Relaxed point defects in Ag2SiSe3 (P21/c)

Each is one defect in a periodic cell, named by the atoms that it adds and removes. Nearby atoms may have rearranged, and its site needn't be the most stable one. Unless it was free, the lattice is the bulk crystal's, which may come from another functional.

One Ag vacancy (Ag31Se48Si16), relaxed in r2SCAN:
95
Lattice="0 13.9353 0 0.4012 -20.903 12.2327 13.7291 20.903 -0.0014" pbc="T T T"
Si 4.508 8.059 0.019
Si 4.527 15.026 -0.002
Si 9.221 19.847 0.006
Si 11.41 21.991 0.048
Si 9.185 26.799 0.029
Si 11.371 28.952 0.018
Se 2.2 8.212 0.289
Se 2.223 15.187 0.276
Se 9.067 15.189 0.288
Se 9.098 22.147 0.35
Ag 5.997 11.378 1.585
Ag 5.882 18.414 1.7
Ag 12.743 18.384 1.707
Se 1.633 4.862 1.848
Se 1.666 11.823 1.844
Se 8.525 18.758 1.841
Se 12.573 22.685 1.831
Ag 12.666 25.341 1.76
Se 5.618 8.735 1.865
Se 8.588 11.787 1.878
Se 5.62 15.726 1.853
Se 12.468 15.719 1.866
Ag 3.455 3.213 2.899
Ag 3.536 10.222 2.904
Ag 10.381 17.182 3.004
Ag 0.159 -0.234 3.141
Ag 7.064 13.627 3.112
Ag 0.139 6.696 3.233
Ag 7.106 6.641 3.338
Se 1.977 8.372 4.231
Se 8.802 8.454 4.159
Se 4.909 12.233 4.246
Se 11.717 12.215 4.217
Ag 11.407 22.059 4.192
Se 2.006 1.357 4.267
Se 4.883 5.265 4.251
Se 8.831 15.322 4.253
Se 11.742 19.273 4.255
Ag 4.664 0.955 4.399
Ag 4.627 7.939 4.419
Ag 11.464 14.843 4.462
Se 1.419 -2.226 5.815
Se 1.42 4.731 5.805
Se 8.283 4.728 5.842
Se 8.288 11.701 5.84
Si 1.282 -4.541 6.104
Si 1.266 2.419 6.1
Si 8.149 2.409 6.129
Si 5.974 4.569 6.109
Si 8.15 9.367 6.073
Si 5.988 11.549 6.11
Si 12.832 11.55 6.053
Si 12.836 18.532 6.085
Se 12.687 9.227 6.31
Se 5.838 2.255 6.398
Se 5.838 9.236 6.397
Se 12.704 16.213 6.375
Ag 2.642 -7.902 7.771
Ag 2.657 -0.918 7.772
Ag 9.534 6.036 7.794
Ag 9.535 13.013 7.772
Se 2.36 -5.239 7.969
Se 5.29 -1.348 7.978
Se 2.34 1.738 7.977
Se 9.226 1.73 7.996
Se 5.284 5.608 7.973
Se 12.165 5.595 7.981
Se 9.233 8.69 7.952
Se 12.166 12.556 7.955
Ag 7.119 7.252 9.038
Ag 13.958 7.264 9.038
Ag 13.951 14.232 9.026
Ag 7.12 0.282 9.076
Ag 3.775 -10.175 9.294
Ag 3.778 -3.203 9.287
Ag 10.638 3.771 9.332
Ag 10.644 10.724 9.27
Se 1.658 -15.689 10.356
Se 1.653 -8.716 10.358
Se 5.615 -4.835 10.366
Se 8.536 -1.744 10.371
Se 5.604 2.127 10.383
Se 12.452 2.115 10.381
Se 8.521 5.21 10.373
Se 12.458 9.092 10.38
Ag 1.356 -11.373 10.581
Ag 1.35 -4.411 10.571
Ag 8.253 -4.412 10.552
Ag 8.236 2.555 10.655
Se 5.056 -8.19 11.937
Se 5.048 -1.222 11.95
Se 11.925 -1.227 11.958
Se 11.905 5.741 11.969
Si 2.738 -15.006 12.224
Si 2.751 -8.031 12.217
